Relaxed surfaces of MoWNi2P4 (Pmmn)

Miller indices refer to the conventional cell with roughly a = 3.3 Å, b = 11.2 Å, c = 5.8 Å. A slab's termination, or an adsorbate's site, needn't be the most stable one. Unless it was free, the lattice is the bulk crystal's, which may come from another functional.

A (021) slab (6 Mo, 12 Ni, 24 P and 6 W atoms), relaxed in RPBE:
48
Lattice="3.3671 0 0 0 16.2281 0 0 0 25.7027" pbc="T T F"
P 2.525 0.636 7.331
P 0.842 12.731 7.45
P 2.525 5.277 7.842
Mo 0.842 7.034 7.941
P 0.842 9.46 7.908
Ni 2.525 11.197 7.862
Ni 2.525 2.969 7.978
W 0.842 15.162 8.015
P 0.842 2.633 9.352
Ni 0.842 4.9 9.729
P 2.525 14.649 9.653
W 2.525 9.028 9.773
Ni 0.842 13.001 9.818
Mo 2.525 0.886 9.864
P 2.525 11.459 10.078
P 0.842 7.195 10.244
P 2.525 4.784 11.335
P 0.842 0.523 11.627
W 0.842 3.016 11.813
Ni 2.525 7.065 11.832
Mo 0.842 11.126 11.882
Ni 2.525 15.153 11.861
P 0.842 13.573 12.099
P 2.525 9.353 12.238
P 0.842 6.875 13.464
P 2.525 2.655 13.603
Ni 0.842 1.075 13.842
Mo 2.525 5.102 13.82
Ni 0.842 9.163 13.871
W 2.525 13.212 13.89
P 2.525 15.705 14.076
P 0.842 11.444 14.367
P 2.525 9.033 15.459
P 0.842 4.769 15.625
Mo 0.842 15.342 15.838
Ni 2.525 3.227 15.885
W 0.842 7.2 15.93
Ni 2.525 11.328 15.973
P 0.842 1.579 16.05
P 2.525 13.595 16.351
W 2.525 1.066 17.688
Ni 0.842 13.259 17.724
Ni 0.842 5.031 17.84
P 2.525 6.769 17.795
Mo 2.525 9.194 17.762
P 0.842 10.951 17.861
P 2.525 3.497 18.253
P 0.842 15.592 18.371

A (021) slab with C added as an adsorbate (1 C, 12 Mo, 24 Ni, 48 P and 12 W atoms), relaxed in RPBE with the first 48 atoms held:
97
Lattice="6.7341 0 0 0 16.2281 0 0 0 25.7027" pbc="T T F"
P 2.525 0.636 6.081
P 5.892 0.636 6.081
P 0.842 12.731 6.2
P 4.209 12.731 6.2
P 2.525 5.277 6.592
P 5.892 5.277 6.592
Ni 2.525 11.197 6.612
Ni 5.892 11.197 6.612
Ni 2.525 2.969 6.728
Ni 5.892 2.969 6.728
Mo 0.842 7.034 6.691
Mo 4.209 7.034 6.691
P 0.842 9.46 6.658
P 4.209 9.46 6.658
W 0.842 15.162 6.765
W 4.209 15.162 6.765
P 0.842 2.633 8.102
P 4.209 2.633 8.102
P 2.525 14.649 8.403
P 5.892 14.649 8.403
Ni 0.842 4.9 8.479
Ni 4.209 4.9 8.479
W 2.525 9.028 8.523
W 5.892 9.028 8.523
Mo 2.525 0.886 8.614
Mo 5.892 0.886 8.614
Ni 0.842 13.001 8.568
Ni 4.209 13.001 8.568
P 2.525 11.459 8.828
P 5.892 11.459 8.828
P 0.842 7.195 8.994
P 4.209 7.195 8.994
P 2.525 4.784 10.085
P 5.892 4.784 10.085
P 0.842 0.523 10.377
P 4.209 0.523 10.377
W 0.842 3.016 10.563
W 4.209 3.016 10.563
Ni 2.525 7.065 10.582
Ni 5.892 7.065 10.582
Mo 0.842 11.126 10.632
Mo 4.209 11.126 10.632
Ni 2.525 15.153 10.611
Ni 5.892 15.153 10.611
P 0.842 13.573 10.849
P 4.209 13.573 10.849
P 2.525 9.353 10.988
P 5.892 9.353 10.988
P 0.842 6.871 12.192
P 4.209 6.877 12.218
P 2.527 2.651 12.35
P 5.891 2.651 12.35
Ni 0.842 1.073 12.591
Ni 4.209 1.072 12.591
Mo 2.527 5.099 12.565
Mo 5.891 5.099 12.565
Ni 0.842 9.152 12.592
Ni 4.209 9.165 12.621
W 2.52 13.206 12.648
W 5.898 13.206 12.648
P 2.527 15.695 12.841
P 5.891 15.695 12.841
P 0.842 11.428 13.123
P 4.209 11.444 13.111
P 2.521 8.984 14.209
P 5.897 8.984 14.209
P 0.842 4.75 14.363
P 4.209 4.773 14.383
Ni 2.53 3.233 14.622
Ni 5.887 3.233 14.622
Mo 0.842 15.341 14.603
Mo 4.209 15.341 14.608
W 0.842 7.183 14.655
W 4.209 7.202 14.693
Ni 2.562 11.284 14.721
Ni 5.856 11.284 14.721
P 0.842 1.581 14.796
P 4.209 1.581 14.796
P 2.526 13.588 15.121
P 5.892 13.588 15.121
W 2.526 1.11 16.443
W 5.892 1.11 16.443
P 2.482 6.79 16.541
P 5.935 6.791 16.541
Mo 2.406 9.239 16.542
Mo 6.012 9.239 16.542
P 4.209 11.145 16.519
Ni 0.842 13.363 16.537
Ni 0.842 5.054 16.573
Ni 4.209 5.059 16.599
Ni 4.209 13.419 16.56
P 0.842 11.092 16.66
P 2.528 3.526 16.994
P 5.889 3.526 16.994
P 0.842 15.655 17.147
P 4.209 15.667 17.172
C 4.209 9.481 17.324

A (021) slab with O added as an adsorbate (12 Mo, 24 Ni, 1 O, 48 P and 12 W atoms), relaxed in RPBE with the first 48 atoms held:
97
Lattice="6.7341 0 0 0 16.2281 0 0 0 25.7027" pbc="T T F"
P 2.525 0.636 6.081
P 5.892 0.636 6.081
P 0.842 12.731 6.2
P 4.209 12.731 6.2
P 2.525 5.277 6.592
P 5.892 5.277 6.592
Ni 2.525 11.197 6.612
Ni 5.892 11.197 6.612
Ni 2.525 2.969 6.728
Ni 5.892 2.969 6.728
Mo 0.842 7.034 6.691
Mo 4.209 7.034 6.691
P 0.842 9.46 6.658
P 4.209 9.46 6.658
W 0.842 15.162 6.765
W 4.209 15.162 6.765
P 0.842 2.633 8.102
P 4.209 2.633 8.102
P 2.525 14.649 8.403
P 5.892 14.649 8.403
Ni 0.842 4.9 8.479
Ni 4.209 4.9 8.479
W 2.525 9.028 8.523
W 5.892 9.028 8.523
Mo 2.525 0.886 8.614
Mo 5.892 0.886 8.614
Ni 0.842 13.001 8.568
Ni 4.209 13.001 8.568
P 2.525 11.459 8.828
P 5.892 11.459 8.828
P 0.842 7.195 8.994
P 4.209 7.195 8.994
P 2.525 4.784 10.085
P 5.892 4.784 10.085
P 0.842 0.523 10.377
P 4.209 0.523 10.377
W 0.842 3.016 10.563
W 4.209 3.016 10.563
Ni 2.525 7.065 10.582
Ni 5.892 7.065 10.582
Mo 0.842 11.126 10.632
Mo 4.209 11.126 10.632
Ni 2.525 15.153 10.611
Ni 5.892 15.153 10.611
P 0.842 13.573 10.849
P 4.209 13.573 10.849
P 2.525 9.353 10.988
P 5.892 9.353 10.988
P 0.842 6.878 12.199
P 4.209 6.876 12.199
P 2.527 2.653 12.349
P 5.891 2.653 12.349
Ni 0.842 1.071 12.589
Ni 4.209 1.061 12.588
Mo 2.524 5.1 12.567
Mo 5.893 5.1 12.567
Ni 0.842 9.167 12.623
Ni 4.209 9.157 12.601
W 2.524 13.21 12.642
W 5.894 13.21 12.642
P 2.521 15.692 12.842
P 5.897 15.692 12.842
P 0.842 11.435 13.139
P 4.209 11.435 13.097
P 2.517 8.991 14.219
P 5.901 8.991 14.219
P 0.842 4.764 14.378
P 4.209 4.759 14.366
Ni 2.524 3.228 14.622
Ni 5.894 3.228 14.622
Mo 4.209 15.332 14.601
Mo 0.842 15.356 14.605
W 0.842 7.187 14.666
W 4.209 7.206 14.664
Ni 2.586 11.27 14.706
Ni 5.832 11.27 14.706
P 0.842 1.587 14.795
P 4.209 1.573 14.788
P 2.522 13.573 15.118
P 5.896 13.573 15.118
P 0.842 11.276 16.316
W 2.532 1.108 16.44
W 5.886 1.108 16.44
P 2.54 6.777 16.506
P 5.878 6.777 16.506
Ni 4.209 13.243 16.495
Ni 4.209 5.033 16.565
Ni 0.842 5.057 16.59
Mo 2.318 9.228 16.604
Mo 6.099 9.228 16.604
P 4.209 10.902 16.62
Ni 0.842 13.484 16.565
P 2.523 3.516 16.997
P 5.894 3.516 16.997
P 4.209 15.63 17.126
P 0.842 15.694 17.168
O 0.842 9.001 17.854

A (021) slab with O added as an adsorbate (12 Mo, 24 Ni, 1 O, 48 P and 12 W atoms), relaxed in RPBE with the first 48 atoms held:
97
Lattice="6.7341 0 0 0 16.2281 0 0 0 25.7027" pbc="T T F"
P 2.525 0.636 6.081
P 5.892 0.636 6.081
P 0.842 12.731 6.2
P 4.209 12.731 6.2
P 2.525 5.277 6.592
P 5.892 5.277 6.592
Ni 2.525 11.197 6.612
Ni 5.892 11.197 6.612
Ni 2.525 2.969 6.728
Ni 5.892 2.969 6.728
Mo 0.842 7.034 6.691
Mo 4.209 7.034 6.691
P 0.842 9.46 6.658
P 4.209 9.46 6.658
W 0.842 15.162 6.765
W 4.209 15.162 6.765
P 0.842 2.633 8.102
P 4.209 2.633 8.102
P 2.525 14.649 8.403
P 5.892 14.649 8.403
Ni 0.842 4.9 8.479
Ni 4.209 4.9 8.479
W 2.525 9.028 8.523
W 5.892 9.028 8.523
Mo 2.525 0.886 8.614
Mo 5.892 0.886 8.614
Ni 0.842 13.001 8.568
Ni 4.209 13.001 8.568
P 2.525 11.459 8.828
P 5.892 11.459 8.828
P 0.842 7.195 8.994
P 4.209 7.195 8.994
P 2.525 4.784 10.085
P 5.892 4.784 10.085
P 0.842 0.523 10.377
P 4.209 0.523 10.377
W 0.842 3.016 10.563
W 4.209 3.016 10.563
Ni 2.525 7.065 10.582
Ni 5.892 7.065 10.582
Mo 0.842 11.126 10.632
Mo 4.209 11.126 10.632
Ni 2.525 15.153 10.611
Ni 5.892 15.153 10.611
P 0.842 13.573 10.849
P 4.209 13.573 10.849
P 2.525 9.353 10.988
P 5.892 9.353 10.988
P 0.842 6.873 12.206
P 4.208 6.872 12.206
P 2.525 2.655 12.349
P 5.892 2.657 12.353
Ni 0.841 1.07 12.59
Ni 4.21 1.07 12.59
Mo 2.525 5.102 12.57
Mo 5.892 5.107 12.574
Ni 0.856 9.158 12.599
Ni 4.194 9.158 12.598
W 2.525 13.207 12.644
W 5.892 13.207 12.64
P 2.525 15.7 12.837
P 5.892 15.694 12.835
P 0.855 11.435 13.121
P 4.195 11.435 13.121
P 2.525 9.027 14.201
P 5.891 9.026 14.184
P 0.845 4.781 14.386
P 4.205 4.781 14.385
Ni 2.525 3.231 14.619
Ni 5.892 3.234 14.628
Mo 0.842 15.344 14.598
Mo 4.208 15.344 14.598
W 0.851 7.223 14.671
W 4.198 7.223 14.67
Ni 5.893 11.314 14.662
P 0.84 1.583 14.794
P 4.21 1.583 14.795
Ni 2.526 11.266 14.813
P 2.525 13.588 15.098
P 5.892 13.58 15.116
W 2.524 1.097 16.436
W 5.892 1.095 16.44
P 2.526 6.772 16.504
P 5.89 6.804 16.533
Mo 5.889 9.251 16.48
P 0.76 11.039 16.529
P 4.289 11.042 16.536
Ni 0.852 13.329 16.513
Ni 4.198 13.332 16.513
Ni 0.807 5.055 16.6
Ni 4.241 5.055 16.599
Mo 2.524 9.226 16.862
P 2.524 3.53 16.98
P 5.892 3.506 16.998
P 0.847 15.632 17.135
P 4.203 15.634 17.136
O 2.513 9.233 18.568

A (021) slab with O added as an adsorbate (12 Mo, 24 Ni, 1 O, 48 P and 12 W atoms), relaxed in RPBE with the first 48 atoms held:
97
Lattice="6.7341 0 0 0 16.2281 0 0 0 25.7027" pbc="T T F"
P 2.525 0.636 6.081
P 5.892 0.636 6.081
P 0.842 12.731 6.2
P 4.209 12.731 6.2
P 2.525 5.277 6.592
P 5.892 5.277 6.592
Ni 2.525 11.197 6.612
Ni 5.892 11.197 6.612
Ni 2.525 2.969 6.728
Ni 5.892 2.969 6.728
Mo 0.842 7.034 6.691
Mo 4.209 7.034 6.691
P 0.842 9.46 6.658
P 4.209 9.46 6.658
W 0.842 15.162 6.765
W 4.209 15.162 6.765
P 0.842 2.633 8.102
P 4.209 2.633 8.102
P 2.525 14.649 8.403
P 5.892 14.649 8.403
Ni 0.842 4.9 8.479
Ni 4.209 4.9 8.479
W 2.525 9.028 8.523
W 5.892 9.028 8.523
Mo 2.525 0.886 8.614
Mo 5.892 0.886 8.614
Ni 0.842 13.001 8.568
Ni 4.209 13.001 8.568
P 2.525 11.459 8.828
P 5.892 11.459 8.828
P 0.842 7.195 8.994
P 4.209 7.195 8.994
P 2.525 4.784 10.085
P 5.892 4.784 10.085
P 0.842 0.523 10.377
P 4.209 0.523 10.377
W 0.842 3.016 10.563
W 4.209 3.016 10.563
Ni 2.525 7.065 10.582
Ni 5.892 7.065 10.582
Mo 0.842 11.126 10.632
Mo 4.209 11.126 10.632
Ni 2.525 15.153 10.611
Ni 5.892 15.153 10.611
P 0.842 13.573 10.849
P 4.209 13.573 10.849
P 2.525 9.353 10.988
P 5.892 9.353 10.988
P 0.844 6.876 12.216
P 4.207 6.876 12.216
P 2.525 2.652 12.358
P 5.892 2.653 12.354
Ni 0.842 1.082 12.6
Ni 4.208 1.082 12.6
Mo 2.525 5.097 12.564
Mo 5.892 5.1 12.565
Ni 0.844 9.165 12.618
Ni 4.206 9.165 12.618
W 2.525 13.217 12.637
W 5.892 13.216 12.636
P 2.525 15.712 12.824
P 5.892 15.709 12.821
P 0.843 11.446 13.113
P 4.208 11.446 13.113
P 2.525 9.038 14.213
P 5.892 9.035 14.204
P 0.839 4.782 14.36
P 4.212 4.782 14.36
Ni 5.892 3.223 14.644
Mo 0.84 15.333 14.579
Mo 4.211 15.333 14.579
Ni 2.525 3.225 14.697
W 0.849 7.21 14.684
W 4.202 7.21 14.684
Ni 2.525 11.332 14.717
Ni 5.892 11.332 14.71
P 0.846 1.567 14.822
P 4.205 1.567 14.822
P 2.525 13.593 15.096
P 5.892 13.587 15.1
W 2.525 1.022 16.496
W 5.892 1.051 16.45
P 5.892 6.827 16.546
Mo 2.525 9.214 16.519
Mo 5.892 9.223 16.506
Ni 0.843 13.258 16.467
Ni 4.207 13.258 16.467
Ni 0.724 5.08 16.612
Ni 4.327 5.08 16.612
P 2.525 6.779 16.568
P 0.845 10.965 16.612
P 4.206 10.965 16.612
P 2.525 3.849 16.926
P 5.892 3.455 17.003
P 0.845 15.547 17.102
P 4.206 15.547 17.102
O 2.525 2.5 17.854

A (021) slab (12 Mo, 24 Ni, 48 P and 12 W atoms), relaxed in RPBE with the first 48 atoms held:
96
Lattice="6.7341 0 0 0 16.2281 0 0 0 25.7027" pbc="T T F"
P 2.525 0.636 6.081
P 5.892 0.636 6.081
P 0.842 12.731 6.2
P 4.209 12.731 6.2
P 2.525 5.277 6.592
P 5.892 5.277 6.592
Ni 2.525 11.197 6.612
Ni 5.892 11.197 6.612
Ni 2.525 2.969 6.728
Ni 5.892 2.969 6.728
Mo 0.842 7.034 6.691
Mo 4.209 7.034 6.691
P 0.842 9.46 6.658
P 4.209 9.46 6.658
W 0.842 15.162 6.765
W 4.209 15.162 6.765
P 0.842 2.633 8.102
P 4.209 2.633 8.102
P 2.525 14.649 8.403
P 5.892 14.649 8.403
Ni 0.842 4.9 8.479
Ni 4.209 4.9 8.479
W 2.525 9.028 8.523
W 5.892 9.028 8.523
Mo 2.525 0.886 8.614
Mo 5.892 0.886 8.614
Ni 0.842 13.001 8.568
Ni 4.209 13.001 8.568
P 2.525 11.459 8.828
P 5.892 11.459 8.828
P 0.842 7.195 8.994
P 4.209 7.195 8.994
P 2.525 4.784 10.085
P 5.892 4.784 10.085
P 0.842 0.523 10.377
P 4.209 0.523 10.377
W 0.842 3.016 10.563
W 4.209 3.016 10.563
Ni 2.525 7.065 10.582
Ni 5.892 7.065 10.582
Mo 0.842 11.126 10.632
Mo 4.209 11.126 10.632
Ni 2.525 15.153 10.611
Ni 5.892 15.153 10.611
P 0.842 13.573 10.849
P 4.209 13.573 10.849
P 2.525 9.353 10.988
P 5.892 9.353 10.988
P 0.842 6.877 12.213
P 4.209 6.876 12.213
P 2.525 2.657 12.354
P 5.892 2.657 12.354
Ni 0.842 1.079 12.593
Ni 4.209 1.079 12.593
Mo 2.525 5.103 12.569
Mo 5.893 5.103 12.569
Ni 0.842 9.165 12.619
Ni 4.209 9.165 12.619
W 2.526 13.215 12.64
W 5.892 13.215 12.64
P 2.525 15.707 12.826
P 5.892 15.707 12.826
P 0.842 11.446 13.116
P 4.209 11.446 13.117
P 2.525 9.034 14.204
P 5.892 9.034 14.204
P 0.842 4.771 14.374
P 4.209 4.773 14.372
Ni 2.526 3.231 14.636
Ni 5.892 3.231 14.636
Mo 0.842 15.344 14.587
Mo 4.209 15.344 14.587
W 0.842 7.203 14.68
W 4.209 7.205 14.679
Ni 2.522 11.329 14.719
Ni 5.895 11.329 14.719
P 0.842 1.58 14.801
P 4.209 1.581 14.801
P 2.526 13.596 15.104
P 5.892 13.596 15.104
W 2.525 1.07 16.439
W 5.893 1.07 16.439
P 2.527 6.771 16.547
P 5.891 6.771 16.547
Mo 2.531 9.197 16.507
Mo 5.887 9.197 16.507
Ni 0.842 13.263 16.475
Ni 4.209 13.268 16.478
Ni 0.842 5.034 16.59
Ni 4.209 5.032 16.588
P 0.842 10.953 16.604
P 4.209 10.96 16.609
P 2.525 3.5 17.004
P 5.893 3.5 17.004
P 0.842 15.595 17.119
P 4.209 15.596 17.121

A (141) slab with C added as an adsorbate (1 C, 10 Mo, 20 Ni, 40 P and 10 W atoms), relaxed in RPBE with the first 44 atoms held:
81
Lattice="6.7355 0 0 -0.0027 16.2264 0 0 0 23.7388" pbc="T T F"
P 2.516 11.63 6.133
P 5.897 11.659 6.12
P 0.846 15.8 6.193
P 4.205 15.837 6.227
P 5.885 7.153 6.46
Ni 2.519 1.138 6.602
Ni 5.907 1.13 6.599
P 0.828 2.894 6.664
P 4.228 2.859 6.671
Mo 4.414 5.273 6.743
P 2.512 6.938 6.702
W 0.631 5.296 6.77
Ni 2.533 9.268 6.803
Ni 5.875 9.387 6.75
W 0.848 13.354 6.779
Mo 4.197 13.379 6.761
P 0.834 9.641 8.152
P 4.204 9.699 8.196
P 2.528 13.89 8.415
P 5.884 13.886 8.402
Ni 4.129 7.413 8.535
Ni 0.833 15.531 8.548
Mo 2.539 3.273 8.585
W 5.88 3.284 8.569
Ni 0.905 7.404 8.573
Mo 2.478 11.421 8.637
W 5.932 11.421 8.64
Ni 4.213 15.525 8.556
P 2.522 0.839 8.794
P 5.896 0.857 8.819
P 4.208 5.111 9.041
P 0.841 5.093 9.066
P 5.888 7.499 10.137
P 2.523 7.55 10.199
P 4.206 11.738 10.39
P 0.838 11.77 10.448
Mo 0.867 1.195 10.606
W 4.185 1.205 10.599
Ni 5.877 5.225 10.623
Ni 2.538 5.257 10.616
Mo 0.814 9.287 10.633
W 4.231 9.276 10.64
Ni 2.533 13.348 10.618
Ni 5.88 13.36 10.621
P 0.837 14.94 10.803
P 4.208 14.97 10.856
P 5.894 2.932 11.049
P 2.527 2.979 11.09
P 0.834 5.422 12.197
P 4.206 5.4 12.213
P 2.521 9.64 12.406
P 5.894 9.631 12.451
W 2.483 15.276 12.61
Mo 5.931 15.276 12.615
Ni 0.784 3.111 12.675
Ni 4.271 3.101 12.703
W 2.539 7.21 12.664
Mo 5.876 7.202 12.663
Ni 0.839 11.171 12.679
Ni 4.211 11.177 12.672
P 2.531 12.811 12.834
P 5.887 12.812 12.823
P 0.844 0.833 13.095
P 4.21 0.777 13.051
Ni 5.88 1.012 14.52
Ni 2.539 1.058 14.511
P 5.883 3.275 14.506
W 0.974 5.163 14.525
Mo 4.073 5.166 14.541
W 0.832 13.31 14.467
Mo 4.217 13.287 14.482
P 0.893 7.593 14.562
P 4.174 7.614 14.567
Ni 2.524 9.329 14.615
Ni 5.908 9.304 14.645
P 2.519 3.314 14.71
P 4.22 10.839 15.007
P 0.841 10.873 15.036
P 2.518 15.003 15.129
P 5.9 15.003 15.154
C 5.9 4.942 15.315

A (141) slab with O added as an adsorbate (10 Mo, 20 Ni, 1 O, 40 P and 10 W atoms), relaxed in RPBE with the first 44 atoms held:
81
Lattice="6.7355 0 0 -0.0027 16.2264 0 0 0 23.7388" pbc="T T F"
P 2.516 11.63 6.133
P 5.897 11.659 6.12
P 0.846 15.8 6.193
P 4.205 15.837 6.227
P 5.885 7.153 6.46
Ni 2.519 1.138 6.602
Ni 5.907 1.13 6.599
P 0.828 2.894 6.664
P 4.228 2.859 6.671
Mo 4.414 5.273 6.743
P 2.512 6.938 6.702
W 0.631 5.296 6.77
Ni 2.533 9.268 6.803
Ni 5.875 9.387 6.75
W 0.848 13.354 6.779
Mo 4.197 13.379 6.761
P 0.834 9.641 8.152
P 4.204 9.699 8.196
P 2.528 13.89 8.415
P 5.884 13.886 8.402
Ni 4.129 7.413 8.535
Ni 0.833 15.531 8.548
Mo 2.539 3.273 8.585
W 5.88 3.284 8.569
Ni 0.905 7.404 8.573
Mo 2.478 11.421 8.637
W 5.932 11.421 8.64
Ni 4.213 15.525 8.556
P 2.522 0.839 8.794
P 5.896 0.857 8.819
P 4.208 5.111 9.041
P 0.841 5.093 9.066
P 5.888 7.499 10.137
P 2.523 7.55 10.199
P 4.206 11.738 10.39
P 0.838 11.77 10.448
Mo 0.867 1.195 10.606
W 4.185 1.205 10.599
Ni 5.877 5.225 10.623
Ni 2.538 5.257 10.616
Mo 0.814 9.287 10.633
W 4.231 9.276 10.64
Ni 2.533 13.348 10.618
Ni 5.88 13.36 10.621
P 0.84 14.935 10.798
P 4.208 14.971 10.853
P 5.903 2.939 11.063
P 2.515 2.978 11.092
P 0.834 5.382 12.198
P 4.213 5.364 12.197
P 2.516 9.61 12.418
P 5.897 9.628 12.449
Mo 5.889 7.183 12.639
W 2.482 15.271 12.607
Mo 5.935 15.273 12.607
Ni 4.224 3.07 12.66
W 2.524 7.172 12.669
Ni 0.844 11.171 12.679
Ni 4.202 11.177 12.674
Ni 0.834 3.128 12.78
P 2.529 12.811 12.837
P 5.885 12.808 12.82
P 4.21 0.779 13.047
P 0.842 0.83 13.067
Ni 2.526 1.094 14.482
Ni 5.893 1.11 14.471
P 2.61 3.368 14.525
P 5.815 3.392 14.539
Mo 4.185 5.167 14.486
P 0.84 7.597 14.491
W 0.828 13.328 14.459
Mo 4.218 13.304 14.478
P 4.197 7.608 14.552
Ni 2.531 9.333 14.633
Ni 5.879 9.314 14.641
W 0.867 5.158 14.846
P 0.835 10.876 15.029
P 4.208 10.854 15.003
P 2.512 15.026 15.123
P 5.902 15.043 15.124
O 0.845 5.145 16.574

A (141) slab with O added as an adsorbate (10 Mo, 20 Ni, 1 O, 40 P and 10 W atoms), relaxed in RPBE with the first 44 atoms held:
81
Lattice="6.7355 0 0 -0.0027 16.2264 0 0 0 23.7388" pbc="T T F"
P 2.516 11.63 6.133
P 5.897 11.659 6.12
P 0.846 15.8 6.193
P 4.205 15.837 6.227
P 5.885 7.153 6.46
Ni 2.519 1.138 6.602
Ni 5.907 1.13 6.599
P 0.828 2.894 6.664
P 4.228 2.859 6.671
Mo 4.414 5.273 6.743
P 2.512 6.938 6.702
W 0.631 5.296 6.77
Ni 2.533 9.268 6.803
Ni 5.875 9.387 6.75
W 0.848 13.354 6.779
Mo 4.197 13.379 6.761
P 0.834 9.641 8.152
P 4.204 9.699 8.196
P 2.528 13.89 8.415
P 5.884 13.886 8.402
Ni 4.129 7.413 8.535
Ni 0.833 15.531 8.548
Mo 2.539 3.273 8.585
W 5.88 3.284 8.569
Ni 0.905 7.404 8.573
Mo 2.478 11.421 8.637
W 5.932 11.421 8.64
Ni 4.213 15.525 8.556
P 2.522 0.839 8.794
P 5.896 0.857 8.819
P 4.208 5.111 9.041
P 0.841 5.093 9.066
P 5.888 7.499 10.137
P 2.523 7.55 10.199
P 4.206 11.738 10.39
P 0.838 11.77 10.448
Mo 0.867 1.195 10.606
W 4.185 1.205 10.599
Ni 5.877 5.225 10.623
Ni 2.538 5.257 10.616
Mo 0.814 9.287 10.633
W 4.231 9.276 10.64
Ni 2.533 13.348 10.618
Ni 5.88 13.36 10.621
P 0.844 14.941 10.801
P 4.204 14.973 10.856
P 5.9 2.938 11.042
P 2.526 2.976 11.104
P 0.844 5.411 12.205
P 4.204 5.395 12.218
P 2.519 9.622 12.414
P 5.893 9.647 12.432
Mo 5.871 7.195 12.641
W 2.483 15.266 12.612
Mo 5.933 15.289 12.606
Ni 0.795 3.12 12.684
Ni 4.277 3.117 12.677
W 2.53 7.2 12.676
Ni 0.844 11.175 12.681
Ni 4.201 11.18 12.677
P 2.528 12.808 12.835
P 5.883 12.821 12.818
P 0.848 0.841 13.086
P 4.209 0.793 13.053
P 2.578 3.15 14.292
Ni 2.536 0.949 14.533
Ni 5.893 1.194 14.452
P 0.803 7.61 14.515
P 4.209 7.623 14.533
W 0.826 13.319 14.461
Mo 4.219 13.297 14.48
P 5.912 3.531 14.637
W 1.072 5.191 14.609
Mo 4.027 5.172 14.584
Ni 2.513 9.331 14.627
Ni 5.872 9.347 14.611
P 0.83 10.886 15.038
P 4.191 10.864 15.015
P 5.899 15.047 15.111
P 2.515 14.971 15.156
O 2.457 5.392 15.878

A (141) slab (10 Mo, 20 Ni, 40 P and 10 W atoms), relaxed in RPBE with the first 44 atoms held:
80
Lattice="6.7355 0 0 -0.0027 16.2264 0 0 0 23.7388" pbc="T T F"
P 2.516 11.63 6.133
P 5.897 11.659 6.12
P 0.846 15.8 6.193
P 4.205 15.837 6.227
P 5.885 7.153 6.46
Ni 2.519 1.138 6.602
Ni 5.907 1.13 6.599
P 0.828 2.894 6.664
P 4.228 2.859 6.671
Mo 4.414 5.273 6.743
P 2.512 6.938 6.702
W 0.631 5.296 6.77
Ni 2.533 9.268 6.803
Ni 5.875 9.387 6.75
W 0.848 13.354 6.779
Mo 4.197 13.379 6.761
P 0.834 9.641 8.152
P 4.204 9.699 8.196
P 2.528 13.89 8.415
P 5.884 13.886 8.402
Ni 4.129 7.413 8.535
Ni 0.833 15.531 8.548
Mo 2.539 3.273 8.585
W 5.88 3.284 8.569
Ni 0.905 7.404 8.573
Mo 2.478 11.421 8.637
W 5.932 11.421 8.64
Ni 4.213 15.525 8.556
P 2.522 0.839 8.794
P 5.896 0.857 8.819
P 4.208 5.111 9.041
P 0.841 5.093 9.066
P 5.888 7.499 10.137
P 2.523 7.55 10.199
P 4.206 11.738 10.39
P 0.838 11.77 10.448
Mo 0.867 1.195 10.606
W 4.185 1.205 10.599
Ni 5.877 5.225 10.623
Ni 2.538 5.257 10.616
Mo 0.814 9.287 10.633
W 4.231 9.276 10.64
Ni 2.533 13.348 10.618
Ni 5.88 13.36 10.621
P 0.841 14.937 10.789
P 4.208 14.97 10.849
P 5.894 2.93 11.04
P 2.528 2.982 11.102
P 0.839 5.387 12.174
P 4.208 5.371 12.198
P 2.52 9.623 12.416
P 5.894 9.64 12.443
W 2.48 15.286 12.596
Mo 5.938 15.285 12.599
Ni 0.776 3.077 12.667
Ni 4.286 3.068 12.705
W 2.536 7.196 12.672
Mo 5.877 7.207 12.655
Ni 0.845 11.177 12.69
Ni 4.2 11.182 12.683
P 2.53 12.822 12.838
P 5.886 12.818 12.824
P 4.213 0.781 13.043
P 0.847 0.84 13.087
Ni 5.884 1.213 14.433
Ni 2.542 1.091 14.486
P 5.906 3.542 14.539
W 1.048 5.183 14.469
Mo 4.008 5.205 14.497
Mo 4.218 13.326 14.479
W 0.83 13.35 14.461
P 0.853 7.585 14.576
P 4.189 7.62 14.571
Ni 5.897 9.342 14.637
Ni 2.51 9.351 14.636
P 2.533 3.326 14.765
P 0.833 10.906 15.047
P 4.208 10.869 15.014
P 2.517 15.046 15.117
P 5.898 15.076 15.105
